Relaxed point defects in CeO2 (Fm-3m)

Each is one defect in a periodic cell, named by the atoms that it adds and removes. Nearby atoms may have rearranged, and its site needn't be the most stable one. Unless it was free, the lattice is the bulk crystal's, which may come from another functional.

One interstitial P atom (Ce20O40P, charge +5), relaxed in HSE06:
61
Lattice="-2.7188 5.4376 8.1563 8.1563 5.4376 2.7188 -8.1563 5.4376 -2.7188" pbc="T T T"
O -6.779 6.708 -1.389
Ce -0.069 0.068 0.02
Ce -5.447 5.426 -0.047
Ce -2.722 8.167 -0.027
Ce -2.662 2.677 0.094
Ce -0.06 5.301 0.126
O 1.335 3.946 1.332
O -4.086 4.087 1.268
O 1.365 6.672 1.285
O -4.112 6.776 1.314
O -1.401 6.825 1.302
O -1.313 9.568 1.305
O -6.818 6.831 1.381
O -3.992 9.443 1.391
O 1.409 9.41 1.372
O 4.154 6.727 1.519
O -1.354 4.083 1.583
Ce -2.796 5.538 2.602
Ce -0.049 8.218 2.619
Ce 0.1 2.613 2.67
Ce -5.365 8.089 2.665
Ce -2.72 10.855 2.727
Ce 2.764 5.314 2.782
P -8.703 8.786 3.3
O -7.292 9.158 3.734
O 1.516 4.149 4.003
O -1.354 6.705 3.978
O -4.032 6.828 4.012
O 6.846 6.817 4.047
O 1.392 6.955 3.984
O 1.34 9.589 4.023
O -1.474 12.087 3.994
O 4.118 6.791 4.143
O -1.405 9.398 4.062
O -9.586 9.736 4.086
O -4.209 12.222 4.07
O -4.28 9.511 4.158
O -0.919 3.686 4.58
Ce 0.084 5.928 5.316
Ce 2.751 8.219 5.322
Ce -3.113 13.477 5.303
Ce -2.784 8.195 5.439
Ce 0.041 10.786 5.371
Ce -5.422 10.868 5.534
O -0.976 12.824 6.439
O -1.316 7.05 6.711
O 1.391 9.408 6.726
O -6.748 9.471 6.726
O 4.176 9.521 6.692
O 1.369 6.688 6.78
O -4.038 6.754 6.786
O -1.355 9.829 6.803
O -3.997 12.134 6.758
O -6.745 12.213 6.773
O -4.066 9.453 6.935
O 1.455 12.1 6.938
Ce 2.73 10.861 8.124
Ce 0.038 8.197 8.153
Ce 0.129 13.397 8.591
O 4.014 9.431 9.439
O 1.331 9.485 9.503

One interstitial P atom (Ce20O40P, charge +3), loosely relaxed in HSE06:
61
Lattice="-2.7188 5.4376 8.1563 8.1563 5.4376 2.7188 -8.1563 5.4376 -2.7188" pbc="T T T"
O -6.79 7.049 -1.364
O -4.092 4.089 -1.333
O -4.086 6.809 -1.337
Ce -2.769 2.763 -0.083
Ce 0.042 5.352 0.046
Ce -5.426 5.393 0.065
Ce -2.758 8.016 0.055
P 0.297 2.118 0.26
O -0.949 1.353 0.949
O -4.111 4.053 1.331
O -4.093 6.729 1.342
O -6.806 6.818 1.362
O 1.335 6.84 1.35
O 4.034 6.825 1.374
O -1.415 9.389 1.387
O -4.1 9.465 1.388
O 1.352 9.502 1.401
O -1.393 4.034 1.476
O 1.482 4.234 1.483
O -1.352 6.72 1.466
Ce -2.695 5.39 2.737
Ce 2.777 5.473 2.733
Ce -5.422 8.129 2.738
Ce 0.027 8.076 2.809
Ce -2.784 10.771 2.759
Ce 0.02 2.881 2.981
O -1.395 12.243 3.95
O -4.011 6.806 3.999
O 1.466 6.791 4.102
O 4.285 6.781 4.097
O -9.476 9.388 4.078
O -6.775 9.538 4.126
O -4.075 9.5 4.081
O -1.398 9.508 4.068
O 1.355 9.502 4.101
O -4.126 12.178 4.101
O -1.308 4.093 4.177
O 1.356 4.114 4.19
O -1.268 6.798 4.296
Ce -2.77 8.193 5.386
Ce 2.782 8.163 5.431
Ce -0.001 10.848 5.43
Ce -2.738 13.461 5.397
Ce 0.09 5.417 5.506
Ce -5.455 10.872 5.481
O -4.221 6.843 6.605
O -1.357 12.152 6.747
O 1.263 6.858 6.815
O -4.1 9.536 6.776
O -1.209 9.488 6.766
O 4.156 9.466 6.767
O 1.485 9.566 6.796
O 1.39 12.249 6.804
O -4.077 12.16 6.862
O -1.721 6.768 7.188
Ce 2.795 10.934 8.116
Ce -2.773 15.72 8.114
Ce 0.285 8.36 8.188
Ce 0.035 13.519 8.16
O 4.086 9.352 9.473
O 1.465 9.553 9.525

One interstitial P atom (Ce20O40P, charge +2, atomic moments summing to 0.9 μB), relaxed in HSE06:
61
Lattice="-2.7188 5.4376 8.1563 8.1563 5.4376 2.7188 -8.1563 5.4376 -2.7188" pbc="T T T"
O -6.827 6.75 -1.386
O -4.074 6.803 -1.33
Ce -2.747 2.698 -0.044
Ce -5.45 5.396 -0.014
Ce 0.005 5.444 0.004
Ce -2.678 8.143 -0.029
O -4.081 4.019 1.304
O -1.35 3.996 1.308
O -6.69 6.727 1.322
O -1.31 6.756 1.329
O 4.078 4.093 1.371
O -3.964 6.707 1.356
O 1.366 6.76 1.393
O 4.014 6.779 1.403
O -4.108 9.432 1.359
O -1.382 9.49 1.355
O 1.341 9.465 1.385
O 1.369 4.044 1.458
Ce -0.057 2.592 2.542
Ce -2.648 5.342 2.685
Ce 2.752 5.446 2.736
Ce -5.101 7.931 2.719
Ce -0.028 8.194 2.717
P -7.76 8.731 2.702
Ce -2.732 10.866 2.732
O -6.938 9.368 3.893
O -1.384 4.133 4.015
O 6.772 6.749 4.022
O -1.406 6.951 4.036
O -1.372 12.243 4.004
O -3.996 6.717 4.072
O 4.076 6.739 4.086
O 1.375 6.805 4.065
O -4.128 9.466 4.087
O 1.342 9.503 4.097
O -9.585 9.592 4.115
O -1.384 9.59 4.109
O -4.08 12.199 4.093
O 1.236 3.923 4.24
Ce 2.73 8.157 5.434
Ce 0.032 10.893 5.443
Ce -2.716 13.602 5.416
Ce -0.162 5.827 5.453
Ce -2.757 8.259 5.482
Ce -5.421 10.944 5.477
O -6.819 9.501 6.692
O -4.145 6.819 6.767
O -1.455 6.957 6.833
O 1.352 9.5 6.802
O 4.082 9.461 6.769
O -4.098 9.562 6.787
O -1.356 9.588 6.843
O -4.087 12.247 6.767
O 1.442 12.171 6.829
O -1.382 12.256 6.844
O 1.355 6.815 6.863
Ce 2.714 10.842 8.144
Ce 0.013 8.21 8.209
Ce -0.09 13.507 8.302
O 4.064 9.503 9.489
Ce 5.399 10.85 10.836

One interstitial P atom (Ce20O40P, charge +1), relaxed in HSE06:
61
Lattice="-2.7188 5.4376 8.1563 8.1563 5.4376 2.7188 -8.1563 5.4376 -2.7188" pbc="T T T"
O -6.831 6.771 -1.422
Ce -2.752 2.701 -0.039
Ce -5.445 5.399 -0.02
Ce -2.685 8.142 -0.025
O -4.082 4.017 1.311
O -1.348 4.005 1.281
O -6.706 6.669 1.251
O -3.977 6.715 1.334
O -1.312 6.767 1.333
O 1.355 4.049 1.439
O 4.057 4.082 1.373
O 1.364 6.762 1.393
O 4.012 6.781 1.435
O -4.07 9.462 1.353
O -1.368 9.494 1.365
O 1.349 9.461 1.403
Ce -0.056 2.617 2.542
Ce -2.679 5.362 2.679
Ce -5.166 7.955 2.717
Ce -0.023 8.187 2.732
P -7.637 8.689 2.713
Ce -2.73 10.863 2.736
Ce 2.743 5.426 2.757
O -6.882 9.423 3.942
O -1.443 4.157 3.961
O 6.763 6.764 4.044
O -1.359 12.266 4.024
O -3.996 6.729 4.082
O 4.062 6.743 4.104
O 1.345 6.786 4.081
O -1.386 6.923 4.062
O -4.087 9.493 4.088
O 1.343 9.477 4.108
O -1.368 9.587 4.108
O -4.081 12.207 4.095
O 1.282 3.98 4.202
O -9.639 9.624 4.156
Ce -0.168 5.732 5.443
Ce 2.711 8.147 5.442
Ce 0.039 10.904 5.442
Ce -2.691 13.631 5.417
Ce -2.751 8.247 5.471
Ce -5.421 10.93 5.452
O -6.816 9.492 6.705
O -4.133 6.826 6.784
O 1.332 6.793 6.826
O -1.425 6.932 6.789
O 1.337 9.472 6.798
O 4.055 9.464 6.778
O -4.102 9.561 6.776
O -1.364 9.591 6.838
O -6.788 12.238 6.798
O -4.078 12.244 6.771
O -1.366 12.28 6.841
O 1.429 12.113 6.903
Ce -2.72 10.887 8.149
Ce 0.01 8.198 8.186
Ce 2.712 10.839 8.151
Ce -0.08 13.51 8.31
O 4.039 9.502 9.497
Ce 5.394 10.856 10.845

One interstitial P atom (Ce20O40P, charge -1), relaxed in HSE06:
61
Lattice="-2.7188 5.4376 8.1563 8.1563 5.4376 2.7188 -8.1563 5.4376 -2.7188" pbc="T T T"
O -6.805 6.791 -1.418
Ce -0.022 0.021 -0.001
Ce -2.723 2.71 0.001
Ce -5.434 5.414 -0.029
Ce -0.013 5.418 0
Ce -2.693 8.155 -0.025
O -6.689 6.695 1.221
O -4.087 4.041 1.332
O 1.348 4.04 1.297
O -1.357 4.056 1.314
O -4.01 6.754 1.315
O -1.346 6.807 1.332
O 4.061 4.055 1.358
O 1.332 6.76 1.432
O 4.059 6.786 1.438
O -3.995 9.478 1.362
O -1.34 9.536 1.36
O 1.356 9.485 1.426
Ce -5.277 8.064 2.637
Ce 0.039 2.731 2.695
Ce -2.709 5.42 2.683
Ce 2.736 5.415 2.735
Ce -0.02 8.196 2.726
Ce -2.707 10.901 2.732
P -7.882 8.422 2.985
O 1.463 4.165 3.921
O -6.936 9.36 3.937
O -1.458 4.193 3.958
O -1.371 6.9 4.038
O -4.022 6.787 4.051
O 4.088 6.773 4.125
O 6.792 6.814 4.098
O 1.344 6.863 4.096
O -4.123 9.534 4.085
O 1.336 9.511 4.122
O -1.387 9.581 4.074
O -4.048 12.237 4.102
O -1.324 12.285 4.1
O -9.684 9.623 4.175
Ce -0.084 5.598 5.353
Ce 2.717 8.145 5.444
Ce -2.745 8.198 5.438
Ce -2.715 13.624 5.449
Ce -5.42 10.91 5.46
Ce 0.022 10.859 5.459
O -1.381 6.868 6.743
O -6.78 9.511 6.745
O 1.378 6.716 6.807
O -4.099 6.82 6.8
O 1.343 9.416 6.797
O -4.085 9.53 6.781
O -1.351 9.51 6.758
O 4.048 9.493 6.794
O -6.801 12.226 6.781
O -4.13 12.244 6.765
O 1.441 12.038 6.899
O -1.491 12.14 6.892
Ce -0.007 8.148 8.147
Ce 2.717 10.839 8.159
Ce -0.091 13.495 8.308
O 4.028 9.505 9.506

One interstitial P atom (Ce20O40P, charge -3), loosely relaxed in HSE06:
61
Lattice="-2.7188 5.4376 8.1563 8.1563 5.4376 2.7188 -8.1563 5.4376 -2.7188" pbc="T T T"
O -6.803 6.803 -1.412
O -4.092 6.804 -1.36
O -4.072 4.067 -1.315
Ce -0.014 0.019 0.005
Ce -2.717 2.719 -0.003
Ce -5.424 5.421 -0.008
Ce -0.013 5.415 0.006
Ce -2.721 8.156 0
O -6.677 6.685 1.235
O -1.367 4.066 1.312
O 1.353 4.071 1.308
O -4.076 4.069 1.372
O 4.064 4.071 1.359
O -4.032 6.807 1.351
O -1.343 6.804 1.353
O 1.366 6.804 1.405
O 4.085 6.808 1.403
O -4.033 9.504 1.351
O -1.342 9.506 1.354
O 1.368 9.507 1.406
Ce 0.008 2.718 2.68
Ce -2.727 5.455 2.702
Ce 2.732 5.453 2.709
P -8.157 8.157 2.717
Ce -5.402 8.154 2.723
Ce 0.013 8.156 2.728
Ce -2.726 10.856 2.702
O -1.48 4.192 3.954
O 1.48 4.19 3.956
O 6.79 6.807 4.03
O -1.479 12.122 3.954
O -4.029 6.803 4.069
O -1.333 6.83 4.069
O 1.366 6.829 4.1
O 4.081 6.804 4.09
O -4.029 9.508 4.068
O -1.334 9.483 4.07
O 1.365 9.483 4.102
O -4.127 12.241 4.083
O -9.638 9.628 4.197
O -6.677 9.627 4.195
Ce 0 5.468 5.433
Ce -2.709 8.155 5.421
Ce 2.707 8.155 5.446
Ce 0.002 10.846 5.434
Ce -5.43 10.889 5.447
Ce -2.75 13.594 5.426
O -4.08 6.803 6.78
O -1.364 6.829 6.767
O 1.333 6.829 6.8
O -4.08 9.508 6.778
O -1.364 9.481 6.766
O 1.333 9.48 6.8
O 4.028 9.507 6.802
O -4.124 12.246 6.801
O -1.482 12.118 6.914
O 1.479 12.118 6.913
Ce -0.014 8.157 8.144
Ce 2.725 10.859 8.166
Ce -0.004 13.593 8.186
O 4.032 9.503 9.519
